Relaxed point defects in Ge2NaLi3CdTeSe6 (Cc)

Each is one defect in a periodic cell, named by the atoms that it adds and removes. Nearby atoms may have rearranged, and its site needn't be the most stable one. Unless it was free, the lattice is the bulk crystal's, which may come from another functional.

One Se vacancy (Cd4Ge8Li12Na4Se23Te4, charge +2), loosely relaxed in r2SCAN+rVV10:
55
Lattice="-9.382 3.5057 0.1663 1.1663 0 -11.0111 0 -14.0228 0" pbc="T T T"
Cd -1.051 -8.355 -10.678
Se -4.643 -4.398 -10.508
Se -4.759 -11.51 -10.377
Se -0.743 -12.686 -10.262
Ge -4.224 -2.098 -10.192
Ge -4.308 -9.243 -10.094
Se -0.644 -5.83 -10.029
Cd -0.352 -1.235 -9.6
Te -6.468 -8.023 -9.155
Te -6.383 -1.041 -9.122
Se -2.553 -8.922 -8.551
Li -5.812 -5.333 -8.558
Se -2.657 -1.813 -8.455
Li -5.879 1.654 -8.268
Na -2.345 -4.613 -8.054
Na -2.253 -11.718 -8.017
Se -8.067 2.511 -7.322
Li -7.16 -9.282 -6.554
Se -4.423 -6.002 -6.614
Li -6.996 -1.868 -6.494
Se -4.253 0.952 -6.512
Li -3.459 -8.323 -6.313
Se 0.07 -4.46 -6.298
Li -3.461 -1.387 -6.112
Se 0.012 -11.638 -5.991
Ge 0.58 -2.245 -5.637
Se -1.01 -7.984 -5.305
Se -5.198 -9.536 -4.998
Ge 0.427 -9.676 -4.923
Se -5.289 -2.618 -4.8
Ge -4.822 -11.843 -4.651
Se -1.395 -1.441 -4.678
Ge -4.871 -4.906 -4.645
Cd -0.81 -5.486 -4.064
Cd -1.015 -13.026 -3.843
Te -6.996 1.154 -3.565
Te -6.877 -6.04 -3.279
Na -2.839 -9.105 -3.078
Se -3.227 -5.442 -3.013
Se -3.212 -11.945 -2.928
Li -6.293 -8.8 -2.844
Li -6.448 -1.539 -2.774
Na -2.967 -2.577 -2.528
Se -8.503 -9.537 -1.822
Se -8.633 -2.381 -1.814
Se -0.486 -9.606 -1.127
Se -4.758 -0.954 -1.073
Se -4.687 -8.086 -0.993
Li -7.817 -4.599 -0.98
Li -7.847 2.203 -0.978
Se -0.649 -2.526 -0.719
Li -4.034 1.404 -0.642
Li -3.885 -5.621 -0.524
Ge -0.023 -11.762 -0.241
Ge -0.056 -4.71 -0.094

One Se vacancy (Cd4Ge8Li12Na4Se23Te4, charge -2), loosely relaxed in r2SCAN+rVV10:
55
Lattice="-9.382 3.5057 0.1663 1.1663 0 -11.0111 0 -14.0228 0" pbc="T T T"
Se -1.008 -5.65 -10.459
Ge -4.361 -2.711 -10.487
Se -4.737 -11.656 -10.394
Se -0.797 -12.766 -10.24
Ge -4.253 -9.395 -10.075
Cd -0.587 -8.224 -9.856
Cd -0.533 -1.332 -9.468
Te -6.428 -1.29 -9.194
Te -6.415 -8.202 -9.105
Se -2.839 -2.124 -8.575
Se -2.702 -8.963 -8.368
Li -5.892 1.327 -8.397
Li -6.112 -5.645 -8.054
Na -2.147 -4.806 -7.917
Na -1.951 -11.65 -7.846
Se -8.249 -4.594 -7.751
Se -7.978 2.345 -7.419
Li -7.306 -2.493 -6.853
Se -4.178 1.084 -6.606
Li -7.227 -9.41 -6.549
Se -4.341 -5.889 -6.395
Li -3.542 -1.357 -6.271
Se 0.122 -4.544 -6.232
Se 0.273 -11.399 -6.115
Li -3.456 -8.212 -6.052
Ge 0.576 -2.305 -5.697
Ge -8.484 -5.501 -5.392
Se -5.504 -2.441 -5.078
Se -5.285 -9.552 -4.897
Se -1.328 -1.179 -4.942
Se -1.352 -8.239 -4.764
Ge -4.83 -11.849 -4.68
Ge -4.829 -4.609 -4.477
Cd -0.822 -12.662 -4.179
Cd -0.983 -5.769 -4.117
Te -7.01 1.141 -3.593
Se -3.2 -12.267 -2.999
Se -2.946 -4.451 -3.044
Li -6.423 -1.55 -2.9
Li -6.389 -8.544 -2.792
Te -6.444 -5.792 -2.836
Na -2.788 -9.482 -2.715
Na -2.606 -1.7 -2.473
Se -8.655 -2.28 -1.851
Se -8.597 -9.445 -1.825
Li -4.077 -5.784 -1.214
Li -7.948 -4.51 -1.052
Se -4.885 -1.035 -1.052
Li -7.778 2.316 -1.05
Se -4.662 -8.328 -0.955
Se -0.555 -9.564 -0.822
Se -0.513 -2.4 -0.585
Li -4.056 1.267 -0.65
Ge -0.047 -11.76 -0.135
Ge -0.115 -4.68 -0.103

One Se vacancy (Cd4Ge8Li12Na4Se23Te4, charge +1, atomic moments summing to 0.6 μB), loosely relaxed in r2SCAN+rVV10:
55
Lattice="-9.382 3.5057 0.1663 1.1663 0 -11.0111 0 -14.0228 0" pbc="T T T"
Cd -1.079 -8.365 -10.585
Se -4.619 -4.411 -10.48
Se -4.775 -11.549 -10.408
Se -0.758 -12.694 -10.292
Ge -4.21 -2.111 -10.181
Ge -4.32 -9.284 -10.092
Se -0.675 -5.798 -10.066
Cd -0.332 -1.223 -9.588
Te -6.474 -8.071 -9.164
Te -6.385 -1.086 -9.112
Li -5.824 -5.37 -8.552
Se -2.612 -8.963 -8.506
Se -2.64 -1.81 -8.446
Li -5.875 1.609 -8.292
Na -2.205 -11.739 -7.986
Na -2.279 -4.608 -8.002
Se -8.039 2.474 -7.319
Se -4.4 -5.939 -6.621
Li -7.21 -9.28 -6.534
Li -6.961 -1.898 -6.458
Se -4.261 0.987 -6.508
Se 0.121 -4.495 -6.262
Li -3.443 -8.235 -6.248
Se 0.018 -11.63 -6.087
Li -3.435 -1.346 -6.105
Ge 0.594 -2.275 -5.628
Se -1.004 -7.993 -5.459
Se -5.228 -9.492 -4.993
Se -5.226 -2.569 -4.792
Se -1.381 -1.486 -4.665
Ge -4.816 -11.789 -4.647
Ge -4.898 -4.889 -4.627
Ge 0.103 -9.846 -4.533
Cd -0.831 -5.694 -4.101
Cd -1.009 -13 -4.043
Te -6.973 1.175 -3.552
Te -6.901 -5.959 -3.312
Na -2.822 -9.009 -3.131
Se -3.168 -11.9 -2.966
Se -3.214 -5.406 -3.012
Li -6.335 -8.662 -2.862
Li -6.439 -1.529 -2.794
Na -2.928 -2.593 -2.512
Se -8.546 -9.494 -1.879
Se -8.615 -2.391 -1.817
Se -4.746 -0.977 -1.071
Se -0.473 -9.547 -1.036
Se -4.673 -8.134 -0.98
Li -7.738 -4.608 -1.019
Li -7.861 2.265 -1.022
Se -0.618 -2.52 -0.702
Li -4.029 1.403 -0.695
Li -3.922 -5.664 -0.574
Ge -0.035 -11.751 -0.261
Ge -0.048 -4.723 -0.107

One Te vacancy (Cd4Ge8Li12Na4Se24Te3, charge +2), loosely relaxed in r2SCAN+rVV10:
55
Lattice="-9.382 3.5057 0.1663 1.1663 0 -11.0111 0 -14.0228 0" pbc="T T T"
Se -4.633 -4.462 -10.486
Se -4.752 -11.584 -10.387
Ge -3.859 -9.492 -10.299
Se -0.736 -5.689 -10.184
Ge -4.241 -2.157 -10.235
Se -0.544 -12.722 -10.054
Cd -0.297 -1.448 -9.608
Cd -0.25 -8.188 -9.518
Te -6.385 -1.128 -9.119
Se -2.568 -9.005 -8.478
Se -2.668 -1.681 -8.516
Li -5.706 -5.214 -8.351
Li -5.787 1.48 -8.16
Na -2.299 -11.795 -7.994
Na -2.172 -4.473 -8.001
Se -7.912 -4.659 -7.373
Se -7.988 2.393 -7.359
Se -4.164 -5.987 -6.638
Li -7.142 -2.369 -6.566
Se 0.067 -11.546 -6.351
Li -7.269 -9.437 -6.364
Se -4.176 1.038 -6.317
Li -3.521 -8.344 -6.183
Se 0.154 -4.51 -6.232
Li -3.444 -1.389 -6.138
Ge 0.578 -9.342 -5.697
Ge -8.769 1.22 -5.453
Se -1.322 -8.263 -4.922
Se -5.234 -2.604 -4.905
Se -5.309 -9.477 -4.842
Ge -4.836 -4.907 -4.708
Se -1.344 -1.359 -4.746
Ge -4.869 -11.758 -4.486
Cd -1.178 -12.774 -4.379
Cd -0.882 -5.731 -4.152
Te -7.013 -5.915 -3.621
Te -7.017 1.17 -3.467
Se -3.249 -5.398 -3.012
Li -6.608 -8.576 -2.892
Li -6.461 -1.595 -2.891
Se -3.156 -11.906 -2.838
Na -2.991 -8.964 -2.713
Na -2.904 -2.569 -2.626
Se -8.826 -9.412 -1.999
Se -8.628 -2.436 -1.851
Li -7.69 -4.665 -1.144
Se -4.777 -1.046 -1.139
Li -7.911 2.409 -1.034
Se -5.156 -7.96 -0.921
Se -0.608 -9.346 -0.8
Se -0.573 -2.53 -0.787
Ge -0.604 -11.633 -0.69
Li -3.938 -5.687 -0.614
Li -3.882 1.168 -0.537
Ge 0.002 -4.73 -0.15

One Te vacancy (Cd4Ge8Li12Na4Se24Te3, charge -2), relaxed in r2SCAN+rVV10:
55
Lattice="-9.382 3.5057 0.1663 1.1663 0 -11.0111 0 -14.0228 0" pbc="T T T"
Ge -7.924 -8.377 -10.721
Se -4.746 -4.621 -10.569
Se -4.812 -11.224 -10.356
Se -0.664 -5.825 -10.408
Se -0.85 -12.713 -10.325
Ge -4.271 -2.358 -10.173
Ge -4.671 -8.726 -9.953
Cd -0.29 -8.426 -9.604
Cd -0.534 -1.134 -9.568
Te -6.38 -1.187 -9.096
Se -2.6 -8.522 -8.466
Li -5.831 1.542 -8.464
Na -2.434 -11.348 -8.366
Li -5.81 -5.619 -8.422
Se -2.66 -2.256 -8.446
Na -2.182 -5.093 -8.168
Se -8.024 2.328 -7.414
Se -7.94 -4.691 -7.336
Li -7.246 -2.392 -6.634
Se -4.153 1.071 -6.644
Se -4.246 -6.015 -6.514
Li -7.397 -9.466 -6.373
Se -0.067 -11.487 -6.329
Se 0.037 -4.576 -6.26
Li -3.509 -1.336 -6.259
Li -3.289 -8.334 -6.106
Ge 0.543 -2.337 -5.696
Ge -8.777 -5.832 -5.444
Se -5.275 -9.541 -5.028
Se -5.372 -2.493 -4.97
Se -1.371 -1.277 -4.882
Ge -4.846 -11.831 -4.744
Ge -4.872 -4.775 -4.668
Se -1.268 -8.332 -4.596
Cd -0.941 -12.728 -4.129
Cd -0.937 -5.744 -4.08
Te -6.941 -5.991 -3.558
Te -7.009 1.139 -3.638
Se -3.311 -12.227 -2.989
Se -3.192 -4.913 -3.001
Li -6.329 -1.49 -2.856
Li -6.375 -8.732 -2.843
Na -2.66 -2.163 -2.508
Na -2.73 -9.482 -2.253
Se -8.639 -9.343 -1.988
Se -8.515 -2.266 -1.918
Li -7.893 -4.641 -1.167
Se -4.843 -8.063 -1.07
Li -7.779 2.508 -1.066
Se -4.766 -1.076 -0.973
Li -3.984 -5.793 -0.773
Se -0.398 -9.602 -0.619
Se -0.471 -2.407 -0.624
Li -4.237 1.402 -0.542
Ge -9.362 -1.158 -0.005

One Te vacancy (Cd4Ge8Li12Na4Se24Te3, charge +1, atomic moments summing to 0.6 μB), loosely relaxed in r2SCAN+rVV10:
55
Lattice="-9.382 3.5057 0.1663 1.1663 0 -11.0111 0 -14.0228 0" pbc="T T T"
Se -4.676 -4.476 -10.51
Se -4.725 -11.594 -10.404
Ge -3.846 -9.498 -10.304
Se -0.723 -5.708 -10.171
Ge -4.247 -2.182 -10.228
Se -0.408 -12.625 -9.972
Cd -0.212 -8.26 -9.591
Cd -0.34 -1.268 -9.647
Te -6.381 -1.112 -9.111
Se -2.548 -9.011 -8.487
Se -2.669 -1.783 -8.51
Li -5.737 -5.273 -8.373
Li -5.809 1.513 -8.167
Na -2.309 -11.832 -8.027
Na -2.148 -4.527 -7.986
Se -7.924 -4.674 -7.376
Se -8.022 2.367 -7.349
Se -4.179 -5.975 -6.629
Li -7.154 -2.385 -6.576
Se 0.036 -11.558 -6.323
Li -7.308 -9.472 -6.341
Se -4.198 1.032 -6.349
Li -3.522 -8.343 -6.204
Se 0.142 -4.548 -6.214
Li -3.504 -1.374 -6.186
Ge 0.57 -9.358 -5.695
Ge 0.59 -2.317 -5.61
Se -5.299 -9.474 -4.878
Se -1.33 -8.257 -4.936
Se -5.256 -2.593 -4.897
Se -1.401 -1.385 -4.812
Ge -4.858 -4.897 -4.698
Ge -4.846 -11.769 -4.478
Cd -1.003 -12.858 -4.257
Cd -0.871 -5.751 -4.111
Te -7.027 -5.907 -3.605
Te -7.047 1.156 -3.48
Se -3.254 -5.365 -3.004
Li -6.56 -8.569 -2.916
Li -6.441 -1.549 -2.876
Se -3.008 -11.878 -2.718
Na -2.941 -8.895 -2.667
Na -2.866 -2.538 -2.618
Se -8.705 -9.398 -1.986
Se -8.6 -2.38 -1.835
Li -7.777 -4.669 -1.127
Se -4.754 -1.04 -1.112
Li -7.906 2.426 -1.065
Ge -0.988 -11.662 -1.025
Se -5.151 -7.947 -0.907
Se -0.621 -9.315 -0.849
Se -0.575 -2.493 -0.757
Li -3.935 -5.683 -0.595
Li -3.78 1.132 -0.407
Ge -0.014 -4.695 -0.132

One Te vacancy (Cd4Ge8Li12Na4Se24Te3, charge -1, atomic moments summing to 0.7 μB), relaxed in r2SCAN+rVV10:
55
Lattice="-9.382 3.5057 0.1663 1.1663 0 -11.0111 0 -14.0228 0" pbc="T T T"
Ge -7.781 -8.307 -10.744
Se -4.742 -4.582 -10.538
Se -4.725 -11.413 -10.43
Se -0.717 -5.793 -10.371
Se -0.619 -12.677 -10.192
Ge -4.609 -9.001 -10.208
Ge -4.252 -2.313 -10.166
Cd -0.413 -8.389 -9.644
Cd -0.456 -1.172 -9.559
Te -6.393 -1.2 -9.089
Se -2.807 -8.575 -8.564
Li -5.879 -5.333 -8.369
Se -2.65 -2.149 -8.439
Li -5.815 1.505 -8.427
Na -2.349 -11.393 -8.264
Na -2.23 -4.967 -8.131
Se -8.095 -4.647 -7.356
Se -7.993 2.308 -7.39
Se -4.327 -5.987 -6.552
Li -7.28 -2.385 -6.613
Se -4.133 1.07 -6.622
Li -7.416 -9.472 -6.382
Se -0.065 -11.492 -6.268
Li -3.408 -8.313 -6.155
Se 0.015 -4.566 -6.243
Li -3.472 -1.319 -6.205
Ge 0.564 -2.344 -5.668
Ge 0.541 -9.31 -5.607
Se -5.303 -9.55 -5.037
Se -5.371 -2.486 -4.979
Se -1.332 -1.273 -4.823
Ge -4.843 -11.831 -4.732
Se -1.36 -8.301 -4.666
Ge -4.902 -4.768 -4.676
Cd -0.92 -12.732 -4.073
Cd -0.959 -5.733 -4.07
Te -7.003 -5.923 -3.565
Te -6.977 1.098 -3.623
Se -3.282 -12.207 -2.986
Se -3.247 -4.982 -2.997
Li -6.422 -8.666 -2.931
Li -6.328 -1.528 -2.837
Na -2.682 -2.247 -2.503
Na -2.663 -9.491 -2.348
Se -8.592 -9.39 -1.919
Se -8.544 -2.274 -1.905
Se -4.822 -8.099 -1.164
Li -7.877 -4.597 -1.136
Li -7.756 2.395 -1.126
Se -4.744 -1.053 -0.977
Li -4.028 -5.786 -0.738
Se -0.375 -9.585 -0.599
Se -0.475 -2.428 -0.632
Li -3.968 1.346 -0.545
Ge 0.001 -4.681 -0.154

One Li vacancy (Cd4Ge8Li11Na4Se24Te4, charge -1), loosely relaxed in r2SCAN+rVV10:
55
Lattice="-9.382 3.5057 0.1663 1.1663 0 -11.0111 0 -14.0228 0" pbc="T T T"
Se -4.675 -11.502 -10.463
Se -4.739 -4.553 -10.441
Se -0.763 -12.731 -10.188
Ge -4.221 -9.198 -10.217
Se -0.746 -5.751 -10.238
Ge -4.273 -2.269 -10.172
Cd -0.406 -8.331 -9.506
Cd -0.357 -1.264 -9.54
Te -6.407 -8.152 -9.142
Te -6.405 -1.134 -9.103
Se -2.656 -2.007 -8.463
Se -2.767 -8.721 -8.419
Li -5.803 1.572 -8.382
Li -5.713 -5.55 -8.282
Na -2.241 -11.484 -7.971
Na -2.289 -4.824 -7.998
Se -7.905 -4.711 -7.415
Se -7.977 2.375 -7.344
Li -7.127 -9.354 -6.576
Li -7.253 -2.399 -6.637
Se -4.2 1.049 -6.554
Se -4.216 -6.143 -6.386
Se 0.126 -11.54 -6.217
Se 0.05 -4.539 -6.202
Li -3.46 -1.305 -6.173
Ge 0.593 -9.28 -5.651
Ge 0.59 -2.319 -5.635
Se -1.421 -8.247 -5.136
Se -5.16 -9.495 -5.009
Se -5.329 -2.507 -4.982
Se -1.322 -1.258 -4.798
Ge -4.84 -11.764 -4.681
Ge -4.867 -4.796 -4.655
Cd -0.94 -12.719 -4.119
Cd -1.034 -5.836 -4.118
Te -6.98 1.135 -3.566
Te -7.037 -5.831 -3.522
Se -3.231 -12.121 -2.963
Li -6.433 -8.583 -2.97
Se -3.243 -5.012 -2.929
Li -6.453 -1.586 -2.887
Na -2.829 -9.267 -2.826
Na -2.769 -2.264 -2.556
Se -8.63 -9.368 -1.857
Se -8.649 -2.387 -1.878
Se -4.808 -8.069 -1.137
Li -7.792 2.385 -1.075
Li -7.891 -4.659 -1.022
Se -4.836 -1.078 -1.048
Se -0.642 -9.49 -0.71
Se -0.521 -2.463 -0.676
Li -4.019 -5.745 -0.649
Li -4.001 1.28 -0.636
Ge -0.046 -11.699 -0.136
Ge -0.032 -4.715 -0.146

One Cd vacancy (Cd3Ge8Li12Na4Se24Te4, charge -2), relaxed in r2SCAN+rVV10:
55
Lattice="-9.382 3.5057 0.1663 1.1663 0 -11.0111 0 -14.0228 0" pbc="T T T"
Se -4.73 -4.602 -10.525
Se -4.648 -11.436 -10.403
Se -0.555 -6.106 -10.375
Se -0.771 -12.79 -10.241
Ge -4.254 -2.342 -10.163
Ge -4.25 -9.102 -10.12
Cd -0.41 -1.295 -9.565
Te -6.475 -8.182 -9.069
Te -6.361 -1.177 -9.104
Se -2.579 -8.545 -8.619
Li -6.107 -5.414 -8.404
Se -2.616 -2.224 -8.448
Li -5.752 1.521 -8.373
Na -2.196 -5.139 -8.258
Na -2.062 -11.273 -8.167
Se -8.319 -4.607 -7.397
Se -7.978 2.304 -7.38
Li -7.284 -9.396 -6.628
Se -4.386 -5.92 -6.578
Li -7.256 -2.478 -6.639
Se -4.024 1.187 -6.595
Li -3.426 -8.258 -6.269
Se 0.06 -11.511 -6.153
Se 0.041 -4.573 -6.231
Li -3.456 -1.271 -6.25
Ge 0.568 -2.349 -5.662
Ge 0.555 -9.233 -5.627
Se -5.317 -9.466 -5.029
Se -5.323 -2.464 -4.972
Se -1.331 -1.271 -4.809
Ge -4.807 -11.726 -4.719
Se -1.412 -8.341 -4.662
Ge -4.898 -4.762 -4.656
Cd -0.958 -12.722 -4.063
Cd -0.941 -5.8 -4.074
Te -6.945 1.158 -3.628
Te -7.035 -5.823 -3.523
Li -6.548 -8.573 -2.963
Se -3.239 -5.056 -2.983
Se -3.26 -12.033 -2.946
Li -6.331 -1.508 -2.861
Na -2.708 -2.318 -2.531
Na -2.699 -9.259 -2.253
Se -8.505 -2.291 -1.927
Se -8.652 -9.445 -1.838
Se -4.993 -8.03 -1.131
Li -7.958 -4.647 -1.054
Se -4.74 -1.099 -0.996
Li -7.759 2.353 -1.013
Se -0.487 -2.493 -0.655
Li -3.913 -5.833 -0.625
Li -4.038 1.295 -0.616
Se -0.572 -9.462 -0.422
Ge -0.046 -4.776 -0.154
Ge -0.052 -11.669 -0.147

One Cd vacancy (Cd3Ge8Li12Na4Se24Te4, charge -1, atomic moments summing to 0.6 μB), relaxed in r2SCAN+rVV10:
55
Lattice="-9.382 3.5057 0.1663 1.1663 0 -11.0111 0 -14.0228 0" pbc="T T T"
Se -4.675 -4.591 -10.515
Se -4.671 -11.385 -10.37
Se -0.485 -6.188 -10.378
Se -0.784 -12.719 -10.207
Ge -4.215 -2.32 -10.152
Ge -4.278 -9.058 -10.109
Cd -0.397 -1.255 -9.542
Te -6.503 -8.067 -9.08
Te -6.329 -1.176 -9.079
Se -2.599 -8.514 -8.594
Li -6.073 -5.313 -8.428
Se -2.582 -2.244 -8.441
Li -5.766 1.524 -8.354
Na -2.23 -5.199 -8.253
Na -2.133 -11.27 -8.095
Se -8.344 -4.61 -7.405
Se -7.967 2.342 -7.367
Li -7.252 -9.364 -6.61
Se -4.463 -5.972 -6.57
Li -7.268 -2.479 -6.622
Se -4.051 1.151 -6.58
Se 0.038 -4.557 -6.264
Se 0.06 -11.522 -6.151
Li -3.433 -8.264 -6.2
Li -3.442 -1.298 -6.246
Ge 0.565 -2.336 -5.669
Ge 0.567 -9.258 -5.626
Se -5.295 -9.494 -4.98
Se -5.323 -2.482 -4.971
Se -1.338 -1.288 -4.794
Ge -4.825 -11.776 -4.696
Se -1.377 -8.315 -4.66
Ge -4.9 -4.77 -4.649
Cd -0.983 -12.743 -4.084
Cd -0.897 -5.762 -4.093
Te -6.971 1.144 -3.613
Te -7.028 -5.85 -3.515
Se -3.223 -5.102 -3.006
Se -3.273 -12.1 -2.933
Li -6.551 -8.595 -2.932
Li -6.299 -1.502 -2.849
Na -2.943 -9.287 -2.451
Na -2.714 -2.354 -2.523
Se -8.487 -2.291 -1.923
Se -8.668 -9.466 -1.835
Se -5.023 -7.969 -1.102
Li -7.837 -4.592 -1.07
Se -4.711 -1.075 -0.982
Li -7.766 2.332 -0.99
Se -0.542 -9.501 -0.813
Li -3.852 -5.813 -0.627
Se -0.505 -2.518 -0.622
Li -4.056 1.325 -0.587
Ge -0.053 -11.702 -0.155
Ge 0.009 -4.784 -0.131

One Ge vacancy (Cd4Ge7Li12Na4Se24Te4, charge -4), loosely relaxed in r2SCAN+rVV10:
55
Lattice="-9.382 3.5057 0.1663 1.1663 0 -11.0111 0 -14.0228 0" pbc="T T T"
Se -4.589 -4.451 -10.646
Se -0.754 -12.805 -10.497
Se -5.005 -11.391 -10.451
Ge -4.256 -2.181 -10.363
Se -0.706 -5.844 -10.23
Ge -4.279 -9.15 -9.997
Cd -0.412 -1.25 -9.74
Cd -0.169 -8.41 -9.53
Te -6.427 -1.18 -9.175
Te -5.952 -7.527 -8.693
Se -2.418 -9.411 -8.566
Se -2.717 -1.833 -8.56
Li -5.933 1.518 -8.398
Na -2.556 -4.699 -8.281
Na -1.99 -12.137 -8.108
Se -8.084 2.44 -7.447
Se -7.854 -4.855 -7.344
Se -4.264 -6.466 -6.965
Li -7.164 -9.226 -6.685
Li -7.253 -2.483 -6.55
Se -4.256 1.259 -6.597
Li -3.31 -8.61 -6.374
Se -0.036 -4.501 -6.315
Li -3.687 -1.163 -6.259
Se 0.032 -11.623 -6.175
Ge 0.473 -2.274 -5.736
Ge -8.784 -5.87 -5.407
Li -4.957 -4.903 -5.076
Se -5.334 -2.412 -5.061
Se -5.31 -9.405 -4.95
Se -1.331 -8.236 -4.922
Se -1.468 -1.28 -4.871
Ge -4.914 -11.676 -4.669
Cd -0.952 -5.691 -4.059
Cd -1.008 -12.773 -4.034
Te -7.03 -5.846 -3.593
Te -7.095 1.214 -3.648
Se -3.327 -5.505 -3.222
Li -6.402 -1.47 -3.089
Se -3.302 -11.927 -2.963
Na -3.282 -2.714 -2.995
Li -6.489 -8.42 -2.85
Na -2.782 -8.995 -2.606
Se -8.612 -9.383 -1.961
Se -8.516 -2.385 -1.907
Li -7.824 -4.761 -1.17
Se -4.782 -0.927 -1.194
Li -8.021 2.397 -1.164
Se -4.869 -8.046 -0.95
Se -0.715 -2.587 -0.855
Li -3.843 -5.717 -0.839
Se -0.535 -9.546 -0.739
Li -4.181 1.473 -0.623
Ge -0.044 -4.763 -0.213
Ge -9.139 -8.245 0.158

One Ge vacancy (Cd4Ge7Li12Na4Se24Te4, charge -3, atomic moments summing to 0.6 μB), loosely relaxed in r2SCAN+rVV10:
55
Lattice="-9.382 3.5057 0.1663 1.1663 0 -11.0111 0 -14.0228 0" pbc="T T T"
Se -4.554 -4.436 -10.658
Se -4.976 -11.447 -10.462
Se -0.658 -12.77 -10.408
Ge -4.238 -2.158 -10.363
Se -0.715 -5.813 -10.263
Ge -4.233 -9.224 -10.049
Cd -0.369 -1.289 -9.72
Cd -0.209 -8.337 -9.49
Te -6.413 -1.172 -9.17
Te -6.05 -7.753 -8.728
Se -2.42 -9.447 -8.572
Se -2.702 -1.779 -8.56
Li -5.913 1.521 -8.364
Na -2.54 -4.672 -8.299
Na -2.015 -12.18 -8.049
Se -7.827 -4.916 -7.388
Se -8.078 2.422 -7.418
Se -4.372 -6.484 -7.11
Li -7.228 -9.312 -6.566
Li -7.269 -2.494 -6.574
Se -4.261 1.227 -6.546
Li -3.357 -8.607 -6.408
Se -0.046 -4.501 -6.309
Li -3.656 -1.196 -6.215
Se 0.011 -11.635 -6.138
Ge 0.478 -2.288 -5.705
Ge 0.583 -9.374 -5.602
Li -5.025 -4.908 -5.134
Se -5.363 -2.415 -5.066
Se -1.34 -8.195 -5.004
Se -5.306 -9.415 -4.929
Se -1.446 -1.276 -4.811
Ge -4.899 -11.688 -4.63
Cd -1.003 -12.77 -3.984
Cd -0.94 -5.686 -4.048
Te -7.061 -5.832 -3.605
Te -7.092 1.238 -3.607
Se -3.365 -5.573 -3.325
Li -6.378 -1.448 -3.071
Na -3.302 -2.767 -3.014
Se -3.274 -11.891 -2.922
Li -6.46 -8.38 -2.86
Na -2.821 -8.96 -2.696
Se -8.561 -9.341 -1.882
Se -8.508 -2.354 -1.916
Li -7.777 -4.707 -1.185
Se -4.72 -0.922 -1.19
Li -8.033 2.385 -1.123
Se -4.857 -8.032 -0.945
Li -3.833 -5.695 -0.898
Se -0.729 -2.582 -0.864
Se -0.541 -9.444 -0.742
Li -4.129 1.469 -0.61
Ge -0.022 -4.746 -0.209
Ge -9.22 -8.109 0.081

One interstitial Se atom (Cd4Ge8Li12Na4Se25Te4, charge -2), loosely relaxed in r2SCAN+rVV10:
57
Lattice="-9.382 3.5057 0.1663 1.1663 0 -11.0111 0 -14.0228 0" pbc="T T T"
Se -4.709 -11.393 -10.719
Ge -4.326 -9.052 -10.395
Se -0.756 -5.587 -10.221
Se -4.693 -4.582 -10.173
Se -0.689 -12.768 -10.143
Ge -4.255 -2.273 -10.069
Cd -0.409 -8.176 -9.71
Cd -0.239 -1.37 -9.588
Te -6.435 -8.156 -9.107
Te -6.388 -1.141 -8.974
Na -2.814 -11.588 -8.688
Se -2.78 -8.691 -8.655
Li -5.906 1.616 -8.583
Se -2.516 -1.992 -8.479
Li -5.845 -5.571 -8.045
Na -2.295 -4.792 -7.918
Li 0.426 -12.63 -7.438
Se -8.17 -4.734 -7.425
Se -7.921 2.464 -7.37
Se -4.353 0.914 -6.73
Se -1.508 -11.15 -6.409
Li -7.128 -2.603 -6.368
Se -4.152 -6.152 -6.3
Se 0.163 -4.58 -6.23
Li -3.042 -1.099 -6.216
Li -3.221 -8.644 -6.03
Ge 0.264 -9.634 -5.886
Ge -8.607 1.146 -5.512
Se -7.604 -7.922 -5.32
Se -4.856 -2.41 -5.176
Se -5.123 -9.762 -4.804
Ge -4.684 -12.018 -4.694
Se -1.011 -1.191 -4.741
Se -1.151 -8.276 -4.524
Ge -4.607 -4.683 -4.547
Cd -0.528 -12.597 -4.366
Cd -0.695 -5.737 -3.979
Te -6.831 0.88 -3.612
Te -6.876 -4.917 -3.421
Se -3.041 -12.619 -3.064
Li -6.64 -7.792 -2.95
Li -6.224 -1.998 -2.992
Se -2.935 -4.896 -2.876
Na -2.964 -9.697 -2.721
Na -2.694 -2.063 -2.642
Se -8.529 -9.214 -1.847
Se -8.449 -2.391 -1.674
Li -7.758 2.433 -1.393
Se -4.748 -7.928 -1.251
Se -4.824 -1.168 -1.005
Se -0.625 -9.47 -0.787
Li -7.745 -4.712 -0.825
Li -4.04 -5.565 -0.695
Se -0.401 -2.405 -0.734
Li -3.946 1.19 -0.724
Ge -0.023 -11.649 -0.136
Ge -9.337 -1.136 0.091
